Relaxed structures from a DFT study of interstitial H near the interface of HfO2/SiO2 on Si0.75Ge0.25(001) strained to Si

They can include metastable forms and reference structures, such as a clean host or a free molecule. Learned potentials proposed many of the starting structures, and made any amorphous part.

A periodic cell (Ge22H5Hf33O130Si100, charge -1), relaxed in r2SCAN:
290
Lattice="10.8885 0 0 0 10.8885 0 1.0626 -0.3853 38.1647" pbc="T T T"
O 3.019 2.486 0
O 8.355 8.089 0.122
Si 9.441 9.303 0.219
Si 1.64 1.627 0.298
Si 7.239 6.942 0.426
Si 2.004 7.217 0.353
Si 4.156 9.455 0.374
Si 9.14 3.546 0.516
Si 7.4 1.874 0.589
Si 0.236 8.228 1.543
Si 8.476 0.083 1.63
Si 5.617 2.981 1.618
Si 3.025 5.526 1.608
Ge 2.904 0.075 1.659
Ge 0.119 2.721 1.718
Ge 5.644 8.157 1.662
Ge 8.34 5.37 1.78
Si 4.407 1.46 2.954
Ge 1.571 4.193 2.994
Si 9.845 6.795 2.976
Si 1.58 9.519 3.028
Ge 7.055 9.605 3.004
Si 4.39 6.734 3.091
Si 9.818 1.27 3.159
Si 6.992 4.014 3.18
Si 5.639 0.045 4.389
Ge 2.98 2.742 4.366
Si 0.232 5.493 4.446
Si 2.972 8.146 4.374
Ge 8.443 8.155 4.375
Si 8.442 2.698 4.464
Si 5.723 5.431 4.521
Si 0.303 10.841 4.495
Si 1.633 1.376 5.816
Si 7.032 1.353 5.761
Si 4.298 4.106 5.8
Si 9.795 4.083 5.822
Si 1.611 6.828 5.766
Si 7.074 6.82 5.839
Si 4.332 9.525 5.775
Si 9.783 9.516 5.796
Ge 5.654 2.704 7.146
Si 3.005 0.027 7.166
Ge 8.395 -0.006 7.16
Si 0.268 2.728 7.196
Ge 2.95 5.472 7.186
Si 8.446 5.462 7.186
Ge 0.224 8.133 7.178
Si 5.696 8.182 7.186
Si 9.777 1.364 8.545
Si 4.335 1.357 8.59
Si 1.596 4.095 8.58
Ge 7.03 4.11 8.552
Si 4.355 6.812 8.568
Si 9.762 6.788 8.611
Si 7.048 9.524 8.581
Ge 1.607 9.559 8.551
Si 5.726 0.018 9.947
Si 11.074 -0.01 9.927
Si 2.996 2.777 9.921
Ge 8.39 2.692 9.963
Si 11.132 5.437 9.966
Si 5.667 5.455 9.964
Ge 2.995 8.169 9.972
Si 8.399 8.172 9.959
Si 1.59 1.384 11.15
Si 9.733 4.104 11.299
Si 1.593 6.798 11.344
Si 7.02 6.819 11.304
Si 4.404 9.556 11.303
Si 7.033 1.334 11.411
Si 4.346 4.1 11.38
Si 9.73 9.533 11.37
Ge 2.99 0.096 12.531
Ge 11.085 2.647 12.558
Si 3.005 5.52 12.72
Ge 8.365 5.465 12.71
Si 11.125 8.167 12.702
Si 8.365 -0.035 12.813
Si 5.693 2.717 12.785
Ge 5.709 8.18 12.76
Ge 1.586 4.061 13.903
Si 1.673 9.584 13.896
Si 4.316 1.321 14.104
Si 9.793 1.311 14.082
Si 9.769 6.837 14.101
Si 7.012 4.095 14.178
Si 4.261 6.902 14.2
Ge 7.056 9.513 14.363
Si 2.659 2.488 15.249
Si 0.567 0.164 15.313
Si 8.735 2.961 15.338
Si 10.943 5.198 15.255
Si 3.28 8.756 15.376
Si 5.077 10.403 15.426
Si 5.861 5.748 15.459
Si 8.267 7.823 15.637
O 1.592 1.359 15.772
O 9.844 4.086 15.835
O 7.082 6.737 15.92
H 0.822 5.804 16.365
O 3.072 3.294 16.601
O 8.184 2.189 16.675
O 11.198 10.23 16.721
H 5.319 -0.062 16.837
O 5.122 5.395 16.877
O 2.488 8.632 16.85
O 8.909 8.076 17.138
Si 1.283 9.347 17.692
Si 2.593 3.371 18.139
O 6.471 3.537 18.072
Si 7.859 2.706 18.17
O 10.03 5.9 18.177
O 1.067 3.964 18.259
Si 5.311 4.644 18.282
Si 9.79 7.492 18.372
O 11.227 8.236 18.402
O 9.221 3.457 18.679
O 2.68 1.896 18.771
O 3.825 4.215 18.811
Si 10.499 4.479 18.822
O 1.96 10.253 18.854
O 7.45 1.483 19.123
O 5.94 5.573 19.455
Si 2.052 0.746 19.695
O 9 7.734 19.801
O 11.434 1.262 20.052
O 6.646 10.063 20.147
Si 7.514 0.537 20.416
O 10.717 4.729 20.396
O 9.107 0.245 20.62
Si 6.364 5.181 20.97
O 2.905 0.559 21.051
Si 10.373 1.025 21.222
O 7.806 4.523 21.25
Si 9.174 7.985 21.394
Hf 5.972 8.792 21.474
O 5.255 4.152 21.596
O 6.356 6.654 21.675
O 7.045 1.21 21.801
O 3.222 5.751 21.826
O 10.336 8.952 21.767
Hf 9.695 4.458 21.994
O 4.118 8.222 22.04
O 10.011 2.41 22.064
O 9.297 6.574 22.245
O 7.829 8.563 22.217
O 2.821 3.135 22.327
O 1.519 7.688 22.318
Si 3.859 4.357 22.351
O 11.034 0.278 22.502
Si 2.984 7.178 22.533
O 5.368 10.267 22.735
Hf 3.114 1.026 22.958
O 11.265 4.814 23.311
Hf 0.666 9.227 23.297
Hf 7.554 6.63 23.496
O 2.559 9.943 23.454
Hf 6.549 0.846 23.689
O 4.872 1.951 23.736
O 1.56 1.812 23.904
O 3.811 4.592 24.01
O 6.44 5.003 23.975
Hf 10.406 1.534 24.123
O 8.831 4.86 24.115
O 8.379 1.975 24.16
O 3.32 7.201 24.208
O 5.851 7.612 24.201
Hf 1.816 3.826 24.339
Hf 4.41 9.188 24.288
O 11.435 7.82 24.829
Hf 10.4 6.027 24.902
O 8.704 7.449 24.947
O 10.602 10.593 24.891
O 6.189 10.144 25.047
Hf 5.008 5.917 25.144
O 3.681 0.334 25.211
Hf 7.471 3.601 25.169
O 10.965 3.074 25.416
O 1.351 5.475 25.635
O 6.549 1.667 25.697
Hf 4.508 2.194 25.872
O 2.686 3.005 26.061
O 5.556 4.005 26.08
Hf 2.129 7.311 26.182
O 3.684 8.772 26.192
O 6.67 6.266 26.474
O 3.733 6.019 26.672
O 8.571 9.764 26.676
O 9.756 5.99 26.773
Hf 6.787 -0.251 26.912
Hf 8.267 7.582 26.942
O 1.418 0.773 26.996
O 1.246 9.115 27.03
Hf 10.488 10.419 26.952
O 7.964 3.756 27.058
Hf 2.979 10.469 27.068
O 9.883 1.452 27.177
Hf 0.899 2.712 27.32
O 4.659 0.883 27.497
O 6.466 8.807 27.704
Hf 6.475 4.913 28.047
O 1.926 6.911 28.238
O 9.934 7.938 28.184
O 7.234 1.134 28.332
O 10.348 3.913 28.356
Hf 8.842 2.491 28.535
O 2.196 3.794 28.473
O 4.865 3.673 28.593
Hf 3.347 5.466 28.669
O 7.978 6.182 28.708
Hf 9.909 5.845 28.923
O 5.197 6.383 29.009
O 2.714 9.739 29.035
O 10.571 10.331 29.023
Hf 11.673 8.504 29.146
Hf 5.558 1.881 29.334
O 0.856 1.864 29.484
O 7.261 3.471 29.547
Hf 5.752 8.322 29.541
O 5.39 10.488 29.794
O 3.679 1.511 30.013
Hf 2.292 2.958 30.35
O 11.036 6.911 30.266
O 9.221 1.871 30.427
O 2.863 5.096 30.545
O 7.361 8.236 30.533
Hf 10.835 0.478 30.749
Hf 3.595 10.377 30.666
O 9.493 4.656 30.893
O 4.373 8.469 31.011
O 11.699 9.343 31.049
O 5.8 2.474 31.348
Hf 7.879 3.226 31.557
O 1.874 0.843 31.714
O 1.001 3.667 31.81
Si 10.525 4.484 32.118
Si 7.677 8.388 32.114
O 3.436 3.343 32.2
O 7.021 4.909 32.221
Hf 11.12 7.846 32.319
O 9.822 0.113 32.449
O 2.352 7.176 32.389
O 9.127 7.792 32.358
O 7.433 9.923 32.531
Si 4.763 2.542 32.608
Hf 2.468 5.155 32.646
O 7.731 1.687 32.775
O 11.194 5.786 32.791
O 3.119 9.794 32.788
O 4.184 1.046 32.931
O 6.45 7.564 32.894
Si 8.355 0.248 33.122
Si 2.655 0.426 33.107
O 4.68 5.92 33.099
Hf 4.018 7.931 33.074
O 9.698 3.562 33.205
Si 6.332 5.913 33.252
O 5.384 3.254 33.92
O 11.114 8.747 34.075
O 1.803 0.69 34.411
O 2.435 5.236 34.605
O 8.204 0.101 34.745
O 7.156 5.818 34.654
Si 9.935 3.42 34.88
O 3.362 7.684 34.919
O 11.451 2.822 35.19
O 3.406 2.397 35.325
O 8.721 2.533 35.42
Si 5.008 2.77 35.446
O 9.63 4.922 35.381
O 9.198 7.475 35.382
Si 10.689 8.159 35.519
Si 1.877 1.857 35.559
Si 8.463 6.047 35.619
Si 2.405 6.529 35.589
O 6.144 1.625 35.688
Si 7.748 1.273 35.776
O 11.761 6.99 35.815
O 5.08 3.915 36.584
O 10.768 9.219 36.769
O 1.854 1.153 37.013
O 7.88 5.952 37.123
O 2.849 6.099 37.072
O 8.068 0.827 37.274
H 10.66 3.597 37.343
H 5.884 9.662 37.347
H 2.665 3.875 37.504
Si 4.093 3.735 37.91
O 4.067 8.029 38.028

A periodic cell (Ge22H5Hf33O130Si100, charge +1), relaxed in HSE06:
290
Lattice="10.8885 0 0 0 10.8885 0 1.0626 -0.3853 38.1647" pbc="T T T"
O 2.821 2.756 0.132
Si 4.064 3.802 0.24
Si 2.269 6.884 0.173
O 8.268 8.148 0.161
Si 9.395 9.308 0.21
Si 1.573 1.738 0.339
Si 4.045 9.41 0.314
Si 7.176 6.976 0.403
Si 7.478 1.805 0.492
Si 9.112 3.57 0.503
H 0.763 7.246 0.745
Ge 2.809 0.073 1.572
Si 5.667 2.746 1.642
Ge 5.561 8.173 1.641
Si 8.467 0.068 1.663
Si 3.118 5.431 1.711
Ge 8.259 5.384 1.749
Si 10.916 8.28 1.732
Ge 10.919 2.737 1.768
Si 4.271 1.375 2.977
Ge 1.499 4.198 3.014
Si 1.548 9.541 3.034
Ge 6.977 9.616 2.99
Si 4.332 6.811 3.149
Si 9.705 6.758 3.066
Si 9.744 1.286 3.197
Si 6.889 4.08 3.161
Si 5.581 0.039 4.405
Ge 2.901 2.741 4.379
Si 8.323 2.706 4.447
Si 2.898 8.179 4.417
Ge 8.33 8.176 4.412
Si 0.228 -0.045 4.505
Si 0.173 5.498 4.478
Si 5.63 5.46 4.545
Si 1.564 1.368 5.83
Si 6.952 1.363 5.774
Si 4.228 4.103 5.809
Si 9.705 4.082 5.809
Si 1.538 6.846 5.789
Si 4.264 9.545 5.802
Si 9.714 9.517 5.808
Si 6.997 6.819 5.873
Si 2.94 0.04 7.188
Ge 8.33 0.005 7.162
Ge 5.586 2.713 7.162
Si 11.071 2.726 7.185
Ge 2.881 5.475 7.189
Si 8.385 5.465 7.197
Ge 11.041 8.143 7.198
Si 5.622 8.19 7.203
Si 4.269 1.366 8.605
Si 9.711 1.368 8.55
Si 1.516 4.098 8.569
Ge 6.971 4.114 8.561
Si 4.285 6.815 8.574
Si 9.698 6.791 8.622
Si 6.985 9.531 8.583
Ge 1.544 9.566 8.563
Si 5.667 0.024 9.948
Si 11.009 -0.002 9.927
Si 2.925 2.789 9.915
Ge 8.332 2.696 9.969
Si 11.072 5.441 9.966
Si 5.605 5.464 9.961
Ge 2.934 8.174 9.977
Si 8.336 8.179 9.958
Si 1.529 1.391 11.139
Si 9.678 4.11 11.298
Si 1.535 6.8 11.342
Si 6.959 6.825 11.297
Si 4.353 9.558 11.301
Si 6.975 1.336 11.412
Si 4.284 4.108 11.37
Si 9.67 9.538 11.364
Ge 2.936 0.104 12.513
Ge 11.032 2.65 12.552
Si 2.957 5.532 12.71
Ge 8.308 5.472 12.7
Si 11.07 8.175 12.689
Si 8.312 -0.033 12.807
Si 5.634 2.725 12.77
Ge 5.662 8.186 12.759
Ge 1.542 4.068 13.882
Si 1.625 9.587 13.874
Si 4.265 1.323 14.082
Si 9.745 1.307 14.069
Si 9.718 6.845 14.081
Si 6.96 4.096 14.16
Si 4.218 6.904 14.192
Ge 7.014 9.514 14.358
Si 2.618 2.496 15.231
Si 10.892 5.203 15.227
Si 0.526 0.166 15.297
Si 8.684 2.958 15.316
Si 3.238 8.761 15.348
Si 5.031 10.408 15.399
Si 5.822 5.749 15.453
Si 8.233 7.824 15.635
O 1.543 1.371 15.72
O 9.787 4.094 15.771
O 7.043 6.743 15.875
H 0.768 5.808 16.335
O 8.148 2.187 16.648
O 3.041 3.296 16.571
O 11.177 10.235 16.698
H 5.269 -0.051 16.806
O 2.457 8.639 16.812
O 5.106 5.392 16.868
O 8.884 8.06 17.122
Si 1.263 9.354 17.673
O 6.456 3.531 18.044
Si 2.575 3.373 18.117
Si 7.845 2.706 18.152
O 1.054 3.971 18.223
O 10.03 5.903 18.155
Si 5.301 4.635 18.274
Si 9.779 7.488 18.36
O 11.207 8.242 18.365
O 9.21 3.466 18.624
O 2.66 1.894 18.729
O 3.812 4.206 18.78
Si 10.489 4.479 18.799
O 1.955 10.256 18.82
O 7.452 1.487 19.108
O 5.937 5.557 19.442
Si 2.053 0.745 19.669
O 9.007 7.73 19.788
O 11.439 1.25 20.036
O 6.658 10.06 20.12
Si 7.523 0.531 20.396
O 10.705 4.708 20.369
O 9.116 0.241 20.589
O 2.919 0.566 21.012
Si 6.374 5.175 20.956
Si 10.378 1.012 21.203
O 7.814 4.52 21.236
Si 9.189 7.971 21.384
Hf 5.992 8.782 21.445
O 5.269 4.149 21.585
O 6.368 6.645 21.657
O 7.063 1.194 21.785
O 3.24 5.749 21.821
O 10.351 8.929 21.765
O 10.022 2.395 22.047
Hf 9.7 4.445 21.98
O 4.15 8.217 22.041
O 9.31 6.558 22.227
O 7.843 8.543 22.196
O 2.845 3.137 22.321
Si 3.879 4.359 22.344
O 1.553 7.696 22.302
O 11.032 0.263 22.483
Si 3.011 7.178 22.524
O 5.407 10.245 22.726
Hf 3.131 1.023 22.921
O 11.27 4.79 23.299
Hf 0.695 9.224 23.279
O 2.591 9.95 23.435
Hf 7.568 6.618 23.478
Hf 6.573 0.833 23.673
O 4.885 1.921 23.725
O 1.579 1.806 23.868
O 3.835 4.588 23.999
O 6.464 4.991 23.978
Hf 10.43 1.529 24.095
O 8.848 4.848 24.099
O 8.4 1.97 24.154
O 3.341 7.197 24.197
O 5.873 7.59 24.203
Hf 1.838 3.816 24.32
Hf 4.439 9.178 24.275
O 11.457 7.816 24.811
Hf 10.421 6.018 24.874
O 8.724 7.424 24.932
O 10.639 10.6 24.886
O 6.217 10.137 25.042
Hf 5.036 5.901 25.139
O 3.709 0.315 25.223
Hf 7.495 3.591 25.166
O 10.999 3.05 25.406
O 1.37 5.469 25.604
O 6.569 1.659 25.679
Hf 4.532 2.173 25.855
O 2.708 2.992 26.038
O 5.581 3.992 26.088
Hf 2.148 7.302 26.156
O 3.704 8.757 26.176
O 6.697 6.249 26.48
O 3.748 6.011 26.657
O 8.611 9.749 26.67
O 9.784 5.978 26.754
Hf 6.83 -0.262 26.897
Hf 8.301 7.561 26.926
Hf 10.529 10.412 26.936
O 1.457 0.757 27.013
O 1.278 9.103 27.025
O 7.984 3.731 27.065
Hf 3.021 10.454 27.058
O 9.932 1.44 27.196
Hf 0.934 2.694 27.296
O 4.689 0.885 27.503
O 6.512 8.801 27.707
Hf 6.51 4.898 28.044
O 1.93 6.875 28.217
O 9.975 7.911 28.173
O 7.262 1.118 28.331
O 10.387 3.893 28.356
Hf 8.874 2.478 28.529
O 2.241 3.759 28.468
O 4.907 3.659 28.623
Hf 3.376 5.448 28.627
O 8.025 6.149 28.699
Hf 9.958 5.84 28.888
O 5.215 6.377 28.994
O 2.768 9.692 29.024
O 10.621 10.306 29.023
Hf 0.83 8.49 29.125
Hf 5.598 1.862 29.344
O 0.921 1.842 29.521
Hf 5.787 8.308 29.531
O 7.294 3.437 29.563
O 5.407 10.452 29.791
O 3.738 1.481 30.057
Hf 2.361 2.941 30.342
O 11.056 6.92 30.273
O 9.261 1.84 30.425
O 2.896 5.085 30.516
O 7.397 8.197 30.528
Hf 10.892 0.46 30.732
Hf 3.614 10.341 30.661
O 9.538 4.612 30.916
O 4.426 8.453 31.038
O 0.906 9.335 31.04
O 5.862 2.465 31.405
Hf 7.929 3.207 31.544
O 1.954 0.82 31.76
O 1.071 3.665 31.806
Si 10.588 4.464 32.119
Si 7.723 8.398 32.092
O 3.519 3.369 32.209
O 7.091 4.893 32.25
Hf 11.167 7.838 32.285
O 9.89 0.067 32.443
O 2.412 7.192 32.398
O 9.181 7.849 32.384
O 7.464 9.94 32.476
Hf 2.515 5.166 32.567
Si 4.834 2.58 32.667
O 7.83 1.69 32.81
O 11.244 5.786 32.759
O 3.24 9.819 32.846
O 6.518 7.571 32.903
Si 8.421 0.225 33.082
Si 2.757 0.447 33.14
O 4.256 1.11 33.062
O 4.752 5.928 33.098
Hf 4.084 7.929 33.07
O 9.799 3.553 33.243
Si 6.399 5.922 33.241
O 5.426 3.293 34.015
O 11.258 8.622 34.125
O 1.936 0.745 34.466
O 2.423 5.183 34.537
O 8.273 0.029 34.71
O 7.217 5.84 34.657
Si 9.998 3.391 34.89
O 3.46 7.599 34.955
O 11.52 2.845 35.256
O 8.813 2.46 35.438
O 3.492 2.499 35.52
Si 5.115 2.753 35.53
O 9.643 4.859 35.455
Si 2.499 6.427 35.539
O 9.331 7.404 35.456
Si 1.963 1.913 35.591
Si 8.511 6.021 35.623
Si 10.824 8.073 35.559
Si 7.813 1.206 35.707
O 6.203 1.533 35.663
O 1.034 6.959 36.001
O 5.451 3.724 36.811
O 10.839 9.168 36.807
O 3.044 5.777 36.955
O 1.864 1.217 37.056
O 7.865 5.96 37.119
O 8.106 0.751 37.228
H 5.73 9.56 37.244
H 10.683 3.627 37.359
O 3.926 7.951 38.048

A periodic cell (Ge22H5Hf33O130Si100, charge +1), relaxed in HSE06:
290
Lattice="10.8885 0 0 0 10.8885 0 1.0626 -0.3853 38.1647" pbc="T T T"
O 2.833 2.729 0.106
O 8.31 8.129 0.149
Si 9.456 9.277 0.225
Si 1.583 1.708 0.344
Si 4.028 3.826 0.267
Si 4.067 9.379 0.289
Si 7.206 6.972 0.413
Si 2.003 7.082 0.415
Si 7.497 1.786 0.502
Si 9.13 3.55 0.507
Si 0.203 8.133 1.534
Ge 2.821 0.033 1.559
Si 5.675 2.752 1.625
Ge 5.583 8.166 1.637
Si 8.496 0.04 1.662
Ge 8.292 5.372 1.746
Si 3.057 5.466 1.692
Ge 0.053 2.724 1.774
Si 4.283 1.358 2.95
Ge 1.524 4.178 3.027
Si 9.791 6.761 2.987
Si 1.519 9.501 2.991
Ge 7.004 9.599 2.987
Si 6.903 4.079 3.147
Si 4.333 6.8 3.129
Si 9.754 1.274 3.194
Si 5.601 0.03 4.386
Ge 2.923 2.716 4.371
Si 8.333 2.699 4.436
Ge 8.389 8.146 4.36
Si 2.904 8.182 4.388
Si 0.185 5.491 4.459
Si 5.64 5.455 4.527
Si 0.246 10.823 4.482
Si 1.577 1.348 5.813
Si 6.965 1.355 5.761
Si 4.246 4.091 5.794
Si 9.717 4.079 5.793
Si 1.556 6.838 5.767
Si 7.03 6.816 5.834
Si 4.275 9.537 5.78
Si 9.73 9.503 5.785
Ge 8.346 -0.009 7.141
Si 2.956 0.029 7.174
Ge 5.601 2.705 7.151
Si 11.086 2.717 7.163
Ge 2.895 5.467 7.17
Si 8.397 5.459 7.179
Ge 11.059 8.133 7.179
Si 5.647 8.183 7.17
Si 9.726 1.358 8.529
Ge 6.987 4.108 8.546
Si 4.307 6.809 8.548
Ge 1.559 9.556 8.548
Si 4.281 1.359 8.591
Si 1.53 4.09 8.551
Si 9.712 6.785 8.604
Si 6.998 9.524 8.564
Si 5.681 0.017 9.932
Si 11.024 -0.009 9.91
Si 2.937 2.783 9.9
Si 11.086 5.434 9.949
Si 5.62 5.459 9.944
Si 8.35 8.173 9.941
Ge 8.348 2.688 9.951
Ge 2.954 8.164 9.957
Si 1.541 1.385 11.126
Si 9.692 4.104 11.283
Si 1.551 6.794 11.324
Si 6.973 6.821 11.281
Si 9.684 9.533 11.349
Si 4.366 9.552 11.286
Si 6.989 1.33 11.396
Si 4.297 4.104 11.354
Ge 2.949 0.099 12.5
Ge 11.045 2.646 12.539
Si 2.97 5.528 12.697
Ge 8.322 5.468 12.684
Ge 5.675 8.18 12.745
Si 11.085 8.169 12.673
Si 8.326 -0.037 12.792
Si 5.648 2.721 12.754
Ge 1.554 4.065 13.871
Si 1.636 9.584 13.863
Si 4.277 1.321 14.068
Si 9.756 1.306 14.058
Si 6.971 4.095 14.146
Si 9.73 6.842 14.068
Si 4.229 6.902 14.181
Ge 7.026 9.511 14.343
Si 2.629 2.494 15.219
Si 10.902 5.201 15.214
Si 0.538 0.166 15.284
Si 8.695 2.959 15.304
Si 3.249 8.761 15.338
Si 5.835 5.748 15.44
Si 5.044 10.406 15.385
Si 8.245 7.823 15.622
O 1.557 1.367 15.713
O 9.798 4.093 15.767
O 7.057 6.739 15.87
H 0.774 5.805 16.327
O 8.156 2.195 16.642
O 3.048 3.295 16.564
O 11.187 10.238 16.689
H 5.282 -0.054 16.793
O 2.47 8.646 16.808
O 5.12 5.391 16.858
O 8.892 8.063 17.115
Si 1.273 9.359 17.662
Si 7.854 2.711 18.144
Si 2.581 3.378 18.107
O 6.464 3.533 18.053
O 1.062 3.979 18.223
O 10.036 5.91 18.156
Si 5.308 4.639 18.266
Si 9.788 7.497 18.352
O 11.217 8.249 18.361
O 9.217 3.472 18.625
O 2.661 1.902 18.73
O 3.818 4.211 18.773
Si 10.496 4.486 18.793
O 1.957 10.261 18.817
O 7.469 1.49 19.103
O 5.936 5.563 19.44
Si 2.05 0.752 19.661
O 9.019 7.743 19.786
O 11.435 1.255 20.033
O 6.657 10.073 20.123
Si 7.523 0.544 20.396
O 10.707 4.713 20.367
O 9.112 0.248 20.61
O 2.911 0.578 21.011
Si 6.367 5.183 20.954
Si 10.38 1.023 21.205
O 7.809 4.535 21.246
Si 9.19 7.982 21.381
Hf 5.988 8.791 21.44
O 5.264 4.159 21.589
O 6.356 6.653 21.658
O 7.053 1.214 21.781
O 3.237 5.764 21.829
O 10.343 8.945 21.781
O 10.023 2.407 22.05
Hf 9.7 4.459 21.973
O 4.147 8.232 22.057
O 9.311 6.57 22.229
O 7.837 8.547 22.19
O 2.835 3.154 22.323
Si 3.874 4.372 22.346
O 1.549 7.711 22.311
O 11.044 0.28 22.486
Si 3.007 7.191 22.532
O 5.413 10.252 22.726
Hf 3.118 1.04 22.915
O 11.264 4.806 23.302
Hf 0.693 9.241 23.285
O 2.59 9.967 23.441
Hf 7.563 6.627 23.472
Hf 6.566 0.849 23.666
O 4.874 1.931 23.722
O 1.576 1.825 23.879
O 3.831 4.597 24.004
O 6.456 5.003 23.986
Hf 10.427 1.548 24.094
O 8.842 4.863 24.103
O 8.395 1.983 24.156
O 3.336 7.208 24.206
O 5.869 7.6 24.207
Hf 1.832 3.835 24.324
Hf 4.438 9.19 24.273
O 11.451 7.835 24.82
Hf 10.415 6.037 24.873
O 8.715 7.439 24.931
O 10.635 10.621 24.891
O 6.209 10.155 25.044
Hf 5.029 5.916 25.144
O 3.7 0.335 25.235
Hf 7.492 3.607 25.168
O 10.992 3.067 25.411
O 1.362 5.487 25.609
O 6.56 1.677 25.677
Hf 4.523 2.191 25.851
O 2.7 3.015 26.049
O 5.576 4.009 26.098
Hf 2.142 7.32 26.163
O 3.695 8.774 26.179
O 6.687 6.273 26.487
O 3.741 6.026 26.668
O 8.607 9.769 26.671
O 9.778 6.001 26.756
Hf 6.827 -0.238 26.894
Hf 8.296 7.58 26.923
Hf 10.524 10.434 26.94
O 1.451 0.779 27.026
O 1.271 9.124 27.033
O 7.977 3.752 27.068
Hf 3.015 10.474 27.059
O 9.925 1.461 27.203
Hf 0.926 2.717 27.298
O 4.679 0.914 27.509
O 6.505 8.827 27.708
Hf 6.501 4.919 28.044
O 1.92 6.894 28.226
O 9.968 7.931 28.179
O 7.251 1.142 28.334
O 10.378 3.915 28.361
Hf 8.865 2.5 28.53
O 2.227 3.783 28.484
O 4.893 3.689 28.635
Hf 3.368 5.469 28.636
O 8.018 6.168 28.701
Hf 9.951 5.863 28.889
O 5.206 6.402 29.001
O 2.758 9.709 29.032
O 10.61 10.329 29.032
Hf 0.819 8.514 29.131
Hf 5.587 1.888 29.343
O 0.908 1.862 29.537
Hf 5.783 8.331 29.527
O 7.282 3.46 29.564
O 5.398 10.473 29.796
O 3.728 1.502 30.062
O 11.049 6.941 30.284
O 9.249 1.865 30.429
Hf 2.348 2.958 30.351
O 2.889 5.113 30.537
O 7.39 8.216 30.529
Hf 10.873 0.483 30.745
Hf 3.606 10.367 30.661
O 9.533 4.641 30.923
O 4.42 8.47 31.04
O 0.887 9.357 31.052
O 5.841 2.5 31.407
Hf 7.916 3.238 31.541
O 1.945 0.839 31.766
O 1.062 3.687 31.817
Si 10.577 4.484 32.129
Si 7.713 8.426 32.092
O 3.5 3.388 32.226
O 7.079 4.923 32.248
Hf 11.153 7.856 32.288
O 2.41 7.211 32.416
O 9.17 7.879 32.391
O 9.864 0.103 32.461
O 7.446 9.967 32.468
Hf 2.506 5.185 32.573
Si 4.821 2.602 32.674
O 7.798 1.723 32.801
O 11.244 5.801 32.776
O 3.24 9.838 32.841
O 6.507 7.598 32.906
Si 8.386 0.261 33.086
Si 2.749 0.463 33.144
O 4.247 1.131 33.072
O 4.747 5.954 33.119
Hf 4.094 7.956 33.053
O 9.783 3.571 33.244
Si 6.396 5.948 33.249
O 5.404 3.318 34.026
O 11.262 8.63 34.131
O 1.92 0.74 34.468
O 2.449 5.233 34.576
O 8.19 0.075 34.708
O 7.215 5.859 34.66
Si 9.983 3.408 34.894
O 3.463 7.661 34.97
O 11.502 2.848 35.245
O 8.789 2.491 35.439
O 9.651 4.885 35.447
O 9.325 7.424 35.445
O 3.444 2.534 35.5
Si 5.062 2.811 35.545
Si 2.463 6.525 35.504
Si 1.932 1.905 35.597
Si 8.511 6.039 35.631
Si 10.799 8.12 35.572
Si 7.785 1.247 35.736
O 6.183 1.642 35.761
O 1.031 7.014 36.039
O 5.265 3.871 36.802
O 10.812 9.211 36.801
H 3.705 5.18 36.911
O 2.978 5.827 37.019
O 1.859 1.21 37.055
O 7.871 5.967 37.121
O 8.116 0.751 37.227
H 5.755 9.544 37.225
H 10.688 3.597 37.352
O 4.004 7.881 37.994
